Relaxed structures: P-3m1 CaCd2As2(10-11) on Pm-3m Mg3NF3(100)

2 cells of CaCd2As2(10-11) on 4 of Mg3NF3(100), with [1-210] along [010]; the film is strained by +3.2% and −4.9% in the plane and +0.9% along its normal. The learned potential PET-MAD placed the film on the substrate, for up to three pairs of terminations. DFT then relaxed up to 6 Å on each side of the interface, with the rest of the substrate held and the rest of the film rigid, and the same atoms of each slab alone.

The interface (28 As, 14 Ca, 28 Cd, 60 F, 60 Mg and 20 N atoms), relaxed in r2SCAN+rVV10:
210
Lattice="4.1812 0 0 0 16.7249 0 0 0 56" pbc="T T F"
F 4.176 2.088 6.606
F 2.084 4.179 6.605
F 4.176 6.27 6.606
F 2.084 8.361 6.605
F 4.176 10.451 6.606
F 2.084 12.542 6.605
F 4.176 14.632 6.606
F 2.084 16.723 6.605
Mg 2.087 2.087 6.675
Mg 2.087 6.268 6.675
Mg 2.087 10.449 6.675
Mg 2.087 14.631 6.675
N 2.087 2.088 8.728
Mg 4.178 2.087 8.703
Mg 2.085 4.179 8.701
F 4.178 4.179 8.74
N 2.087 6.269 8.728
Mg 4.178 6.269 8.703
Mg 2.085 8.36 8.701
F 4.178 8.361 8.74
Mg 4.178 10.45 8.703
N 2.087 10.451 8.728
Mg 2.085 12.541 8.701
F 4.178 12.542 8.74
N 2.087 14.632 8.728
Mg 4.178 14.631 8.703
Mg 2.085 16.723 8.701
F 4.178 16.723 8.74
F 2.087 -0.001 10.82
Mg 2.089 2.089 10.819
F 4.179 2.089 10.82
F 2.087 4.18 10.82
Mg 2.089 6.271 10.819
F 4.179 6.271 10.82
F 2.087 8.362 10.82
Mg 2.089 10.452 10.819
F 4.179 10.452 10.82
F 2.087 12.543 10.82
Mg 2.089 14.633 10.819
F 4.179 14.633 10.82
F 0 0 12.915
Mg 2.091 0 12.915
Mg 0 2.091 12.915
N 2.091 2.091 12.915
F 0 4.181 12.915
Mg 2.091 4.181 12.915
Mg 0 6.272 12.915
N 2.091 6.272 12.915
F 0 8.363 12.915
Mg 2.091 8.363 12.915
Mg 0 10.453 12.915
N 2.091 10.453 12.915
F 0 12.544 12.915
Mg 2.091 12.544 12.915
Mg 0 14.634 12.915
N 2.091 14.634 12.915
F 2.091 0 15.006
F 0 2.091 15.006
Mg 2.091 2.091 15.006
F 2.091 4.181 15.006
F 0 6.272 15.006
Mg 2.091 6.272 15.006
F 2.091 8.363 15.006
F 0 10.453 15.006
Mg 2.091 10.453 15.006
F 2.091 12.544 15.006
F 0 14.634 15.006
Mg 2.091 14.634 15.006
F 0 0 17.097
Mg 2.091 0 17.097
Mg 0 2.091 17.097
N 2.091 2.091 17.097
F 0 4.181 17.097
Mg 2.091 4.181 17.097
Mg 0 6.272 17.097
N 2.091 6.272 17.097
F 0 8.363 17.097
Mg 2.091 8.363 17.097
Mg 0 10.453 17.097
N 2.091 10.453 17.097
F 0 12.544 17.097
Mg 2.091 12.544 17.097
Mg 0 14.634 17.097
N 2.091 14.634 17.097
F 2.091 0 19.187
F 0 2.091 19.187
Mg 2.091 2.091 19.187
F 2.091 4.181 19.187
F 0 6.272 19.187
Mg 2.091 6.272 19.187
F 2.091 8.363 19.187
F 0 10.453 19.187
Mg 2.091 10.453 19.187
F 2.091 12.544 19.187
F 0 14.634 19.187
Mg 2.091 14.634 19.187
Mg 2.076 0.004 21.303
F 4.165 0.001 21.293
N 2.076 2.093 21.294
Mg 4.167 2.092 21.289
F 0.005 4.182 21.276
Mg 2.095 4.179 21.286
Mg 0.022 6.273 21.268
N 2.113 6.271 21.282
F 0.017 8.363 21.293
Mg 2.107 8.366 21.303
Mg 0.015 10.454 21.288
N 2.106 10.456 21.294
Mg 2.087 12.542 21.286
F 4.178 12.545 21.275
N 2.07 14.634 21.282
Mg 4.16 14.635 21.268
F 2.056 0.003 23.384
Mg 2.045 2.135 23.404
F 4.139 2.134 23.401
F 2.11 4.182 23.392
F 0.064 6.234 23.364
Mg 2.159 6.234 23.368
F 2.127 8.365 23.384
F 0.043 10.495 23.399
Mg 2.138 10.498 23.403
F 2.074 12.545 23.391
Mg 2.025 14.595 23.368
F 4.12 14.596 23.365
F 0.044 8.359 25.239
F 4.14 16.721 25.238
Mg 0.095 6.273 25.387
Mg 4.09 14.636 25.389
Mg 2.07 0.016 25.473
Mg 4.125 2.083 25.461
F 0.044 4.194 25.497
N 2.183 6.268 25.487
Mg 2.114 8.379 25.474
Mg 0.059 10.445 25.458
F 4.14 12.556 25.503
N 2.002 14.631 25.487
N 2.024 2.088 25.571
N 2.16 10.451 25.567
Mg 2.143 4.168 25.717
Mg 2.042 12.53 25.722
Cd 2.728 6.559 27.811
Cd 1.47 14.922 27.811
As 0.674 8.122 28.301
As 3.525 16.485 28.299
Ca 1.416 1.849 28.534
Ca 2.785 10.21 28.543
As 3.167 4.077 28.749
As 1.037 12.44 28.75
Cd 1.008 5.353 29.78
Cd 3.196 13.718 29.779
Cd 3.24 0.052 30.93
Cd 0.964 8.413 30.932
As 1.138 1.571 31.644
As 3.067 9.933 31.645
Ca 3.173 3.712 31.984
Ca 1.033 12.076 31.984
As 1.062 5.907 32.351
As 3.143 14.27 32.351
Cd 3.147 7.42 33.026
Cd 1.057 15.782 33.026
Cd 1.058 1.969 34.306
Cd 3.149 10.331 34.306
As 3.15 3.438 35.037
As 1.059 11.8 35.037
Ca 1.058 5.618 35.363
Ca 3.148 13.98 35.363
As 3.148 7.796 35.692
As 1.057 16.158 35.692
Cd 3.147 0.903 36.419
Cd 1.057 9.266 36.419
Cd 3.149 3.815 37.7
Cd 1.058 12.178 37.7
As 1.059 5.284 38.431
As 3.15 13.647 38.431
Ca 3.148 7.464 38.757
Ca 1.058 15.826 38.757
As 3.148 1.28 39.086
As 1.057 9.642 39.086
Cd 1.057 2.75 39.813
Cd 3.147 11.112 39.813
Cd 1.058 5.661 41.093
Cd 3.149 14.024 41.093
As 3.15 7.13 41.824
As 1.059 15.493 41.824
Ca 3.148 0.948 42.15
Ca 1.058 9.31 42.15
As 1.057 3.126 42.479
As 3.148 11.488 42.479
Cd 3.147 4.596 43.206
Cd 1.057 12.958 43.206
Cd 3.149 7.508 44.487
Cd 1.058 15.87 44.487
As 3.148 0.643 45.156
As 1.057 9.005 45.156
Ca 1.056 2.846 45.521
Ca 3.147 11.208 45.521
As 3.148 5.016 45.847
As 1.058 13.378 45.847
Cd 1.058 6.524 46.657
Cd 3.149 14.887 46.657
Cd 3.148 1.282 47.71
Cd 1.057 9.645 47.71
As 1.056 2.514 48.754
Ca 3.147 4.665 48.823
As 3.147 10.877 48.754
Ca 1.056 13.027 48.823
As 1.057 6.748 49.327
As 3.148 15.11 49.327
Cd 3.149 8.297 49.469
Cd 1.058 16.66 49.469

The strained slab of P-3m1 CaCd2As2(10-11) alone (28 As, 14 Ca and 28 Cd atoms), relaxed in r2SCAN+rVV10:
70
Lattice="4.1812 0 0 0 16.7249 0 0 0 34.56" pbc="T T F"
Cd 3.154 6.665 6.559
Cd 1.064 15.028 6.559
As 1.064 8.217 6.679
As 3.154 16.58 6.679
Ca 1.064 1.937 7.223
Ca 3.154 10.298 7.223
As 3.154 4.093 7.263
As 1.064 12.455 7.263
Cd 1.063 5.313 8.311
Cd 3.154 13.675 8.311
Cd 3.156 0.041 9.365
Cd 1.066 8.403 9.365
As 1.066 1.56 10.181
As 3.156 9.922 10.181
Ca 3.156 3.734 10.514
Ca 1.065 12.097 10.515
As 1.066 5.936 10.873
As 3.157 14.298 10.873
Cd 3.157 7.438 11.551
Cd 1.066 15.8 11.551
Cd 1.068 1.987 12.831
Cd 3.158 10.35 12.831
As 3.159 3.456 13.562
As 1.069 11.819 13.562
Ca 1.067 5.636 13.888
Ca 3.158 13.998 13.888
As 3.158 7.814 14.217
As 1.067 16.177 14.217
Cd 3.157 0.922 14.944
Cd 1.066 9.284 14.944
Cd 3.158 3.833 16.225
Cd 1.068 12.196 16.225
As 1.069 5.303 16.956
As 3.159 13.665 16.956
Ca 3.158 7.482 17.282
Ca 1.067 15.845 17.282
As 3.158 1.298 17.611
As 1.067 9.66 17.611
Cd 1.066 2.768 18.338
Cd 3.157 11.13 18.338
Cd 1.068 5.68 19.619
Cd 3.158 14.042 19.619
As 3.159 7.149 20.349
As 1.069 15.511 20.349
Ca 3.158 0.966 20.675
Ca 1.067 9.329 20.675
As 1.067 3.144 21.004
As 3.158 11.507 21.004
Cd 3.157 4.614 21.731
Cd 1.066 12.977 21.731
Cd 3.158 7.526 23.012
Cd 1.068 15.888 23.012
As 3.158 0.661 23.681
As 1.067 9.024 23.681
Ca 1.066 2.864 24.046
Ca 3.156 11.226 24.046
As 3.158 5.034 24.372
As 1.067 13.396 24.372
Cd 1.068 6.543 25.182
Cd 3.159 14.905 25.182
Cd 3.157 1.301 26.235
Cd 1.067 9.663 26.235
As 1.066 2.533 27.28
Ca 3.156 4.683 27.349
As 3.156 10.895 27.28
Ca 1.066 13.046 27.349
As 1.067 6.766 27.852
As 3.158 15.129 27.852
Cd 3.159 8.316 27.994
Cd 1.068 16.678 27.994

The interface (28 As, 14 Ca, 28 Cd, 60 F, 60 Mg and 20 N atoms), relaxed in r2SCAN+rVV10:
210
Lattice="4.1812 0 0 0 16.7249 0 0 0 56" pbc="T T F"
F 4.177 4.178 6.591
F 4.177 8.36 6.591
F 4.177 12.541 6.591
F 4.177 16.722 6.591
N 2.085 2.088 6.84
Mg 4.176 2.087 6.801
Mg 2.086 4.178 6.802
N 2.085 6.269 6.84
Mg 4.176 6.269 6.801
Mg 2.086 8.359 6.802
Mg 4.176 10.45 6.801
N 2.085 10.45 6.84
Mg 2.086 12.54 6.802
N 2.085 14.631 6.84
Mg 4.176 14.631 6.801
Mg 2.086 16.722 6.802
Mg 2.087 2.088 8.932
F 4.178 2.087 8.939
F 2.086 4.179 8.939
Mg 2.087 6.269 8.932
F 4.178 6.269 8.939
F 2.086 8.36 8.939
F 4.178 10.45 8.939
Mg 2.087 10.45 8.932
F 2.086 12.541 8.939
Mg 2.087 14.632 8.932
F 4.178 14.631 8.939
F 2.086 16.723 8.939
F 0 0 11.045
Mg 2.091 -0.001 11.033
N 2.09 2.089 11.041
Mg 4.18 2.089 11.034
F 0 4.181 11.045
Mg 2.091 4.18 11.033
N 2.09 6.271 11.041
Mg 4.18 6.27 11.034
F 0 8.362 11.045
Mg 2.091 8.361 11.033
N 2.09 10.452 11.041
Mg 4.18 10.451 11.034
F 0 12.543 11.045
Mg 2.091 12.542 11.033
N 2.09 14.633 11.041
Mg 4.18 14.633 11.034
F 2.091 0 13.136
F 0 2.091 13.136
Mg 2.091 2.091 13.136
F 2.091 4.181 13.136
F 0 6.272 13.136
Mg 2.091 6.272 13.136
F 2.091 8.363 13.136
F 0 10.453 13.136
Mg 2.091 10.453 13.136
F 2.091 12.544 13.136
F 0 14.634 13.136
Mg 2.091 14.634 13.136
F 0 0 15.226
Mg 2.091 0 15.226
Mg 0 2.091 15.226
N 2.091 2.091 15.226
F 0 4.181 15.226
Mg 2.091 4.181 15.226
Mg 0 6.272 15.226
N 2.091 6.272 15.226
F 0 8.363 15.226
Mg 2.091 8.363 15.226
Mg 0 10.453 15.226
N 2.091 10.453 15.226
F 0 12.544 15.226
Mg 2.091 12.544 15.226
Mg 0 14.634 15.226
N 2.091 14.634 15.226
F 2.091 0 17.317
F 0 2.091 17.317
Mg 2.091 2.091 17.317
F 2.091 4.181 17.317
F 0 6.272 17.317
Mg 2.091 6.272 17.317
F 2.091 8.363 17.317
F 0 10.453 17.317
Mg 2.091 10.453 17.317
F 2.091 12.544 17.317
F 0 14.634 17.317
Mg 2.091 14.634 17.317
F 0 0 19.408
Mg 2.091 0 19.408
Mg 0 2.091 19.408
N 2.091 2.091 19.408
F 0 4.181 19.408
Mg 2.091 4.181 19.408
Mg 0 6.272 19.408
N 2.091 6.272 19.408
F 0 8.363 19.408
Mg 2.091 8.363 19.408
Mg 0 10.453 19.408
N 2.091 10.453 19.408
F 0 12.544 19.408
Mg 2.091 12.544 19.408
Mg 0 14.634 19.408
N 2.091 14.634 19.408
F 2.075 0.003 21.503
Mg 2.069 2.092 21.515
F 4.161 2.091 21.515
F 2.09 4.179 21.515
F 0.028 6.274 21.499
Mg 2.12 6.272 21.502
F 2.107 8.366 21.503
F 0.021 10.453 21.515
Mg 2.113 10.454 21.515
F 2.092 12.542 21.516
Mg 2.062 14.634 21.502
F 4.154 14.636 21.499
Mg 2.068 0.006 23.59
F 4.152 0.004 23.597
N 2.051 2.077 23.629
Mg 4.143 2.089 23.644
Mg 2.087 4.177 23.611
F 4.179 4.183 23.589
Mg 0.051 6.279 23.591
N 2.144 6.287 23.594
F 0.03 8.366 23.598
Mg 2.115 8.368 23.591
N 2.131 10.44 23.629
Mg 0.039 10.451 23.644
F 0.003 12.545 23.589
Mg 2.095 12.54 23.611
N 2.038 14.649 23.594
Mg 4.131 14.641 23.591
F 0.124 6.326 25.611
F 4.059 14.687 25.61
Mg 1.996 2.109 25.74
F 4.089 2.069 25.689
F 2.032 4.178 25.686
Mg 2.231 6.264 25.666
F 0.093 10.431 25.69
Mg 2.186 10.473 25.74
F 2.151 12.54 25.686
Mg 1.952 14.629 25.666
F 1.996 8.361 25.953
F 2.188 16.722 25.956
Cd 0.892 4.522 27.985
Cd 3.288 12.884 27.983
Ca 0.932 8.213 28.185
Ca 3.247 16.574 28.195
As 2.994 6.051 28.36
As 1.186 14.412 28.36
As 1.15 1.967 28.671
As 3.03 10.329 28.672
Cd 3.175 3.191 29.763
Cd 1.006 11.557 29.762
Cd 3.063 6.415 30.96
Cd 1.119 14.777 30.96
As 0.98 7.912 31.611
As 3.203 16.275 31.61
Ca 1.097 1.644 31.987
Ca 3.086 10.006 31.985
As 3.156 3.851 32.308
As 1.025 12.213 32.308
Cd 1.045 5.364 32.995
Cd 3.136 13.726 32.995
Cd 1.047 8.275 34.276
Cd 3.137 16.638 34.276
As 1.048 1.382 35.006
As 3.138 9.745 35.006
Ca 3.137 3.562 35.333
Ca 1.046 11.924 35.333
As 1.046 5.74 35.661
As 3.137 14.102 35.661
Cd 3.136 7.21 36.388
Cd 1.045 15.572 36.388
Cd 1.047 1.759 37.669
Cd 3.137 10.122 37.669
As 3.138 3.228 38.4
As 1.048 11.591 38.4
Ca 1.046 5.408 38.726
Ca 3.137 13.771 38.726
As 3.137 7.586 39.055
As 1.046 15.949 39.055
Cd 3.136 0.694 39.782
Cd 1.045 9.056 39.782
Cd 3.137 3.606 41.063
Cd 1.047 11.968 41.063
As 1.048 5.075 41.793
As 3.138 13.437 41.793
Ca 3.137 7.254 42.12
Ca 1.046 15.617 42.12
As 3.137 1.07 42.448
As 1.046 9.432 42.448
Cd 1.045 2.54 43.175
Cd 3.136 10.902 43.175
Cd 1.047 5.452 44.456
Cd 3.137 13.814 44.456
As 3.137 6.95 45.125
As 1.046 15.312 45.125
Ca 3.135 0.79 45.491
Ca 1.045 9.152 45.491
As 1.046 2.96 45.816
As 3.137 11.322 45.816
Cd 3.138 4.469 46.626
Cd 1.047 12.831 46.626
Cd 3.136 7.589 47.679
Cd 1.046 15.951 47.679
As 3.135 0.459 48.724
As 1.045 8.821 48.724
Ca 1.045 2.609 48.793
Ca 3.135 10.972 48.793
As 3.137 4.692 49.296
As 1.046 13.055 49.296
Cd 1.047 6.242 49.438
Cd 3.138 14.604 49.438
